Relaxed structures from a DFT study of these cases:
- bulk polar (Pca21) Hf0.5Zr0.5O2; ordered alloy, stress-free
- bulk rock-salt TiN; stress-free
- bulk bcc W; stress-free
- a shorted capacitor of polar (Pca21) Hf0.5Zr0.5O2 (001) on Ti-ended TiN(111) and under W(110); 8 cation planes thick, ordered alloy, rock-salt TiN and bcc W strained to fit the film, abrupt single-domain model

They can include metastable forms, forms that only their symmetry keeps from distorting, and reference structures, such as a clean host or a free molecule. Many lattices were held, and may come from another functional. Learned potentials proposed many of the starting structures, and made any amorphous part.

A periodic stack of film and electrode (24 Hf, 30 N, 96 O, 40 Ti, 55 W and 24 Zr atoms), relaxed in r2SCAN+rVV10 with its third lattice vector free:
269
Lattice="5.2453 0 0 0.0046 15.1053 0 -1.209 1.5955 41.1483" pbc="T T T"
Hf 5.211 9.902 0.048
Zr 2.588 12.549 0.074
O 3.467 5.881 0.621
O 0.82 1.493 0.681
O 0.837 6.581 0.703
O 3.441 0.785 0.78
O 3.478 10.925 0.77
O 0.84 11.543 0.76
O 4.112 3.459 1.051
O 1.478 3.913 1.054
O 4.121 8.515 1.119
O 1.464 13.95 1.124
O 1.482 8.945 1.23
O 4.14 13.563 1.195
Hf 0.228 2.51 2.44
Zr 2.855 4.885 2.438
Hf 0.262 7.57 2.505
Zr 2.87 9.914 2.547
Hf 0.244 12.593 2.515
Zr 2.868 14.938 2.531
O 1.981 1.556 3.141
O 4.629 5.856 3.126
O 4.627 0.837 3.203
O 2.005 6.584 3.154
O 4.658 10.881 3.207
O 2.023 11.637 3.177
O 3.916 3.499 3.652
O 1.274 3.904 3.654
O 3.948 8.51 3.721
O 3.943 13.552 3.743
O 1.287 13.973 3.725
O 1.303 8.935 3.76
Zr 2.522 2.516 4.989
Hf -0.098 4.859 4.973
Zr 2.524 7.548 5.043
Hf -0.093 9.889 5.046
Hf -0.098 14.932 5.029
Zr 2.528 12.585 5.052
O 3.366 0.783 5.642
O 3.384 5.814 5.628
O 0.752 1.542 5.669
O 0.744 6.572 5.665
O 3.372 10.842 5.661
O 0.747 11.609 5.691
O 4.096 3.479 6.214
O 1.448 3.907 6.214
O 4.087 8.506 6.271
O 1.444 8.933 6.283
O 4.091 13.549 6.271
O 1.444 13.973 6.263
Hf 0.241 2.537 7.514
Zr 2.864 4.873 7.522
Hf 0.247 7.567 7.553
Zr 2.868 9.9 7.571
Hf 0.243 12.6 7.553
Zr 2.865 14.943 7.551
O 2.015 1.583 8.146
O 4.647 0.809 8.17
O 4.646 5.841 8.172
O 2.025 6.614 8.153
O 4.653 10.868 8.193
O 2.026 11.649 8.161
O 3.945 3.488 8.756
O 1.298 3.918 8.756
O 3.955 8.513 8.804
O 1.308 8.945 8.812
O 3.949 13.556 8.789
O 1.306 13.982 8.786
Zr 2.522 2.528 10.044
Hf -0.1 4.867 10.042
Zr 2.52 7.564 10.091
Hf -0.103 9.885 10.083
Zr 2.524 12.586 10.076
Hf -0.1 14.928 10.052
O 3.357 0.776 10.653
O 0.73 1.564 10.668
O 3.36 5.808 10.654
O 0.73 6.601 10.691
O 3.357 10.831 10.671
O 0.725 11.635 10.677
O 4.078 3.485 11.288
O 1.439 3.916 11.283
O 4.077 8.506 11.337
O 1.43 8.952 11.349
O 4.083 13.55 11.305
O 1.433 13.983 11.304
Hf 0.241 2.537 12.538
Zr 2.865 4.884 12.573
Hf 0.256 7.575 12.603
Zr 2.882 9.912 12.619
Hf 0.245 12.593 12.57
Zr 2.871 14.934 12.572
O 2.021 1.59 13.138
O 2.057 11.693 13.12
O 4.661 0.793 13.164
O 4.686 5.801 13.152
O 2.057 6.654 13.152
O 4.696 10.826 13.162
O 3.963 3.464 13.825
O 1.315 3.911 13.804
O 3.958 13.538 13.821
O 1.31 13.995 13.828
O 3.988 8.495 13.872
O 1.339 8.967 13.907
Hf -0.111 4.828 15.046
Zr 2.507 2.474 15.055
Zr 2.522 7.582 15.132
Hf -0.11 9.9 15.124
Zr 2.489 12.634 15.086
Hf -0.125 14.936 15.066
O 3.316 10.84 15.525
O 3.303 0.717 15.584
O 3.369 5.798 15.569
O 0.719 6.611 15.606
O 0.711 11.67 15.574
O 0.692 1.554 15.692
O 1.408 3.812 16.328
O 4.008 3.521 16.399
O 4.009 8.602 16.409
O 4.052 13.527 16.367
O 1.341 14.049 16.392
O 1.369 8.89 16.545
Hf 0.088 7.44 17.532
Hf 0.186 2.569 17.564
Zr 2.765 4.867 17.563
Zr 2.832 10.075 17.55
Hf 0.25 12.628 17.559
Zr 2.906 14.769 17.648
O 2.207 12.007 17.841
O -0.425 10.748 17.887
O 0.831 5.608 17.977
O 3.411 6.744 18.005
O 4.185 1.117 18.06
O 1.547 1.194 18.439
W 0.806 5.298 19.988
W 3.282 6.736 20.039
W -0.262 10.749 19.971
W 2.211 12.23 19.954
W 4.145 1.216 20.13
W 1.411 2.592 20.115
W 4.537 13.564 20.139
W 1.62 14.931 20.131
W 3.733 3.946 20.154
W 0.34 8.097 20.286
W 2.677 9.436 20.273
W 2.697 1.889 22.307
W -0.131 3.278 22.3
W 2.244 4.653 22.283
W -0.614 5.996 22.316
W 1.768 7.338 22.328
W 4.141 8.76 22.341
W 1.274 10.18 22.315
W 3.653 11.52 22.284
W 0.785 12.859 22.26
W 3.151 14.244 22.287
W 0.314 15.636 22.298
W 4.12 1.214 24.509
W 1.27 2.587 24.505
W 3.655 3.951 24.509
W 0.806 5.313 24.516
W 3.205 6.688 24.512
W 0.343 8.065 24.512
W 2.709 9.442 24.505
W -0.161 10.826 24.497
W 2.224 12.207 24.493
W -0.638 13.578 24.487
W 1.738 14.941 24.496
W 2.683 1.903 26.713
W -0.166 3.275 26.724
W 2.236 4.642 26.729
W -0.609 6.008 26.725
W 1.781 7.371 26.723
W 4.167 8.747 26.712
W 1.298 10.131 26.697
W 3.664 11.509 26.676
W 0.785 12.882 26.683
W 3.163 14.252 26.698
W 0.299 15.637 26.7
W 4.035 1.22 28.894
W 1.204 2.589 28.915
W 3.637 3.958 28.929
W 0.836 5.327 28.934
W 3.269 6.702 28.922
W 0.435 8.066 28.901
W 2.802 9.432 28.868
W -0.118 10.801 28.866
W 2.207 12.183 28.889
W -0.696 13.575 28.885
W 1.657 14.961 28.884
Ti 2.284 1.559 31.204
Ti -0.379 3.055 31.211
Ti 2.183 4.543 31.219
Ti -0.502 6.025 31.22
Ti 2.068 7.516 31.22
Ti -0.575 9.022 31.216
Ti 2.077 10.552 31.224
Ti -0.477 12.092 31.228
Ti 2.222 13.624 31.223
Ti -0.344 15.156 31.209
N 0.481 1.511 32.377
N 3.077 3.024 32.391
N 0.417 4.528 32.404
N 3.001 6.026 32.409
N 0.35 7.526 32.405
N 2.965 9.028 32.388
N 0.365 10.539 32.376
N 3.037 12.054 32.367
N 0.463 13.581 32.357
N 3.115 15.101 32.361
Ti 1.305 12.059 33.548
Ti 3.94 1.503 33.579
Ti 1.3 3.013 33.579
Ti 3.908 4.522 33.579
Ti 1.261 6.024 33.584
Ti 3.863 7.53 33.576
Ti 1.244 9.035 33.57
Ti 3.887 10.538 33.553
Ti 3.963 13.571 33.55
Ti 1.341 15.088 33.553
N 2.181 1.508 34.787
N -0.45 3.023 34.802
N 2.162 4.527 34.816
N -0.47 6.034 34.823
N 2.14 7.536 34.827
N -0.489 9.036 34.824
N 2.151 10.533 34.801
N -0.45 12.049 34.782
N 2.187 13.57 34.765
N -0.432 15.091 34.779
Ti 0.437 1.498 36.015
Ti 3.054 3.008 36.044
Ti 0.424 10.552 36.039
Ti 3.036 12.053 36.018
Ti 0.438 13.582 36.016
Ti 3.033 15.102 36.005
Ti 0.412 4.512 36.073
Ti 3.023 6.026 36.074
Ti 0.406 7.54 36.076
Ti 3.036 9.036 36.083
N 3.887 1.499 37.229
N 1.274 3.005 37.239
N 1.323 12.068 37.18
N 3.952 13.566 37.169
N 1.289 15.083 37.194
N 3.934 4.532 37.26
N 1.303 6.011 37.304
N 3.883 7.544 37.27
N 1.275 9.041 37.265
N 3.903 10.543 37.254
Ti -0.447 6.063 38.341
Ti -0.395 12.05 38.284
Ti 2.211 13.56 38.261
Ti -0.458 15.102 38.295
Ti 2.059 1.489 38.362
Ti -0.528 3.005 38.373
Ti 2.212 4.461 38.352
Ti 2.161 7.528 38.407
Ti -0.448 9.037 38.422
Ti 2.114 10.576 38.382
O 0.509 13.611 39.443
O 3.124 12.134 39.454
O 3.029 2.873 39.595
O 0.252 16.535 39.619
O 0.242 10.638 39.729
O 2.93 15.13 39.668
Zr 1.356 4.033 41.135
Hf 3.975 6.543 41.139
Zr 1.318 9.134 41.125
Hf 3.902 16.586 41.089

A periodic stack of film and electrode (24 Hf, 30 N, 96 O, 40 Ti, 55 W and 24 Zr atoms), relaxed in r2SCAN+rVV10 with its third lattice vector free:
269
Lattice="5.2453 0 0 0.0046 15.1053 0 -0.9128 4.8737 41.0904" pbc="T T T"
Hf 5.099 10.022 0.001
O 3.379 0.941 0.64
O 0.777 6.583 0.575
O 3.395 11.009 0.608
O 0.759 1.523 0.744
O 3.468 5.991 0.77
O 0.837 11.584 0.802
O 1.4 8.96 1.042
O 3.992 3.524 1.136
O 1.349 4.017 1.133
O 4.031 8.623 1.146
O 4.005 13.608 1.1
O 1.365 14.075 1.116
Hf 0.14 2.602 2.407
Zr 2.765 4.907 2.43
Hf 0.139 7.576 2.357
Zr 2.721 10.021 2.374
Hf 0.141 12.706 2.411
Zr 2.754 15.056 2.377
O 1.883 6.62 3.129
O 4.508 0.947 3.191
O 1.887 1.61 3.187
O 4.516 5.977 3.224
O 4.487 11.029 3.154
O 1.862 11.661 3.218
O 1.129 8.971 3.616
O 3.824 3.589 3.698
O 1.176 3.959 3.694
O 3.773 8.662 3.654
O 3.805 13.684 3.669
O 1.172 14.042 3.681
Zr 2.44 7.625 4.905
Hf 5.049 9.989 4.897
Zr 2.434 12.677 4.948
Hf 5.048 15.021 4.938
Zr 2.429 2.587 4.961
Hf 5.057 4.938 4.959
O 3.306 0.901 5.699
O 0.671 1.577 5.722
O 3.307 5.944 5.685
O 0.692 6.608 5.713
O 3.322 10.986 5.68
O 0.681 11.643 5.718
O 4.013 3.584 6.228
O 1.369 3.953 6.225
O 4.03 8.627 6.196
O 1.388 8.993 6.181
O 4.02 13.656 6.226
O 1.372 14.029 6.222
Hf 0.147 7.654 7.448
Zr 2.762 10.005 7.45
Hf 0.13 2.602 7.486
Zr 2.749 4.958 7.473
Hf 0.146 12.677 7.474
Zr 2.757 15.021 7.482
O 1.884 1.612 8.212
O 4.507 5.994 8.234
O 1.874 6.646 8.234
O 4.514 11.01 8.242
O 1.896 11.69 8.214
O 4.496 16.045 8.263
O 3.808 3.608 8.741
O 1.17 3.969 8.746
O 3.818 8.642 8.743
O 1.177 9.01 8.743
O 3.819 13.666 8.769
O 1.173 14.042 8.765
Zr 2.44 2.57 10.01
Hf -0.184 4.964 9.976
Zr 2.445 7.647 9.995
Hf -0.19 9.985 9.993
Zr 2.428 12.685 10.02
Hf -0.215 15.012 10.027
O 0.642 1.602 10.723
O 3.33 5.98 10.759
O 0.709 6.606 10.816
O 3.323 10.988 10.767
O 0.691 11.644 10.756
O 3.322 16.031 10.828
O 4.014 3.621 11.231
O 1.371 3.965 11.271
O 4.044 8.626 11.3
O 1.398 8.994 11.298
O 3.993 13.661 11.325
O 1.354 14.032 11.298
Hf 0.115 2.63 12.487
Zr 2.76 4.961 12.507
Hf 0.184 7.657 12.544
Zr 2.796 9.998 12.547
Hf 0.142 12.657 12.525
Zr 2.729 14.98 12.652
O 1.812 1.627 13.133
O 4.553 10.954 13.327
O 1.898 11.672 13.309
O 4.517 6.014 13.359
O 1.883 6.612 13.383
O 4.394 16.18 13.511
O 3.856 3.624 13.71
O 1.233 3.93 13.803
O 3.886 13.528 13.839
O 1.087 14.038 13.799
O 3.894 8.593 13.855
O 1.27 9.01 13.858
Zr 2.513 2.389 14.919
Hf -0.134 4.903 15.007
Zr 2.459 7.651 15.128
Hf -0.196 9.939 15.084
Zr 2.351 12.79 15.069
Hf 4.759 14.986 15.137
O 0.915 16.395 15.939
O 1.084 11.319 16.045
O 3.729 11.292 15.995
O 3.836 3.774 16.118
O 1.169 6.213 16.06
O 3.803 6.287 16.098
O 1.227 3.682 16.328
O 0.911 13.789 16.299
O 1.144 8.78 16.384
O 3.814 8.797 16.382
O 3.684 16.411 16.43
O 3.643 13.759 16.55
Zr 2.174 15.188 17.185
Hf -0.111 7.385 17.344
Hf -0.191 2.656 17.399
Zr 2.506 5.008 17.389
Hf -0.225 12.342 17.381
Zr 2.477 10.096 17.499
O 3.33 2.982 18.64
O 0.673 10.725 18.626
O 3.331 11.979 18.649
O 0.774 16.404 18.657
O 0.639 13.555 18.837
O 3.237 15.064 18.923
Ti 4.152 4.506 19.914
Ti 1.502 6.05 19.944
Ti 1.618 2.999 19.956
Ti 4.093 7.511 20.017
Ti 1.445 9.092 20.004
Ti 4.167 10.516 19.965
Ti 1.556 12.044 20.034
Ti 4.13 16.587 20.04
Ti 4.125 13.557 20.079
Ti 1.471 15.07 20.106
N -0.195 2.989 21.088
N 2.404 4.512 21.089
N -0.238 6.02 21.057
N 2.339 7.549 21.054
N -0.28 9.028 21.113
N 2.386 10.537 21.145
N -0.235 12.049 21.135
N 2.398 16.591 21.143
N 2.373 13.567 21.181
N -0.255 15.074 21.182
Ti 3.273 3.006 22.304
Ti 0.625 4.512 22.257
Ti 3.253 6.01 22.27
Ti 0.63 7.516 22.278
Ti 3.232 9.034 22.29
Ti 0.588 10.545 22.332
Ti 3.239 12.045 22.349
Ti 3.284 15.08 22.337
Ti 0.663 16.591 22.336
Ti 0.637 13.557 22.357
N 1.544 3.007 23.534
N 4.161 4.511 23.521
N 1.512 6.009 23.522
N 4.113 7.515 23.535
N 1.479 9.025 23.546
N 4.101 10.533 23.569
N 1.484 12.045 23.58
N 4.125 13.563 23.581
N 1.527 15.094 23.575
N 4.163 16.61 23.554
Ti -0.184 3.006 24.793
Ti 2.427 4.516 24.764
Ti -0.222 6.019 24.762
Ti 2.367 7.519 24.769
Ti -0.278 9.023 24.776
Ti 2.35 10.536 24.779
Ti -0.274 12.049 24.798
Ti 2.357 13.578 24.806
Ti -0.232 15.087 24.81
Ti 2.431 16.598 24.811
N 0.69 4.517 25.944
N 3.277 6.014 25.939
N 0.613 7.509 25.948
N 3.198 9.015 25.964
N 0.561 10.525 25.98
N 3.195 12.044 25.993
N 0.621 13.57 25.997
N 3.296 15.093 25.994
N 0.711 16.611 25.982
N 3.338 18.118 25.959
Ti 4.206 4.523 27.136
Ti 1.523 6.004 27.128
Ti 4.082 7.489 27.127
Ti 1.405 8.977 27.139
Ti 1.414 11.993 27.142
Ti 4.118 13.523 27.122
Ti 1.582 15.067 27.127
Ti 4.253 16.612 27.139
Ti 1.634 18.134 27.142
Ti 4.005 10.476 27.152
W 0.509 3.897 29.44
W 2.937 5.271 29.419
W 0.132 6.641 29.415
W 2.573 8.016 29.424
W -0.242 9.387 29.442
W 2.152 10.751 29.459
W 4.521 12.132 29.464
W 1.625 13.521 29.462
W 3.957 14.907 29.481
W 1.026 16.28 29.497
W 3.371 17.641 29.472
W 4.411 4.595 31.623
W 1.562 5.958 31.614
W 3.959 7.325 31.613
W 1.108 8.698 31.62
W 3.504 10.077 31.635
W 0.646 11.454 31.65
W 3.024 12.826 31.664
W 0.146 14.199 31.68
W 2.517 15.577 31.672
W -0.355 16.956 31.656
W 2.031 18.333 31.65
W 2.996 5.277 33.839
W 0.139 6.64 33.827
W 2.529 8.014 33.819
W -0.326 9.392 33.826
W 0.611 19.005 33.845
W 2.053 10.756 33.853
W 4.443 12.122 33.863
W 1.59 13.501 33.855
W 3.972 14.889 33.857
W 1.096 16.269 33.869
W 3.472 17.642 33.867
W 1.555 5.943 36.028
W 3.969 7.331 36.013
W 1.096 8.689 36.018
W 0.141 14.17 36.048
W 4.418 4.586 36.09
W 3.472 10.074 36.06
W 0.623 11.453 36.074
W 3.007 12.788 36.094
W 2.524 15.552 36.057
W -0.326 16.971 36.091
W 2.049 18.328 36.083
W 2.485 7.919 38.111
W -0.273 9.417 38.113
W 1.203 16.214 38.122
W 2.96 5.356 38.177
W 4.033 14.899 38.181
W 0.055 6.628 38.291
W 2.065 10.677 38.313
W 4.339 11.993 38.331
W 1.533 13.379 38.271
W 3.497 17.526 38.332
W 0.61 19.096 38.28
O 0.453 14.841 39.543
O 3.273 13.572 39.645
O 2.434 19.078 39.665
O -0.263 8.197 39.816
O 2.349 9.109 39.839
O -0.355 18.234 39.909
Zr 1.472 7.463 40.947
Hf 4.106 9.782 40.941
Zr 1.505 17.533 40.934
Zr 1.626 12.394 41.008
Hf 4.142 19.919 40.983
